Relaxed structures from a DFT study of RhAl (Pm-3m)

They can include metastable forms and reference structures, such as a clean host or a free molecule. Learned potentials proposed many of the starting structures, and made any amorphous part.

A crystal (1 Al and 1 Rh atoms), relaxed in rev-vdW-DF2:
2
Lattice="2.9898 0 0 0 2.9898 0 0 0 2.9898" pbc="T T T"
Al 0 0 0
Rh 1.495 1.495 1.495

A crystal (1 Al and 1 Rh atoms), relaxed in r2SCAN+rVV10:
2
Lattice="2.9719 0 0 0 2.9719 0 0 0 2.9719" pbc="T T T"
Al 0 0 0
Rh 1.486 1.486 1.486

A crystal (1 Al and 1 Rh atoms), relaxed in optB88-vdW:
2
Lattice="2.9993 0 0 0 2.9993 0 0 0 2.9993" pbc="T T T"
Al 0 0 0
Rh 1.5 1.5 1.5

A crystal (1 Al and 1 Rh atoms), relaxed in RPBE:
2
Lattice="3.0199 0 0 0 3.0199 0 0 0 3.0199" pbc="T T T"
Al 0 0 0
Rh 1.51 1.51 1.51
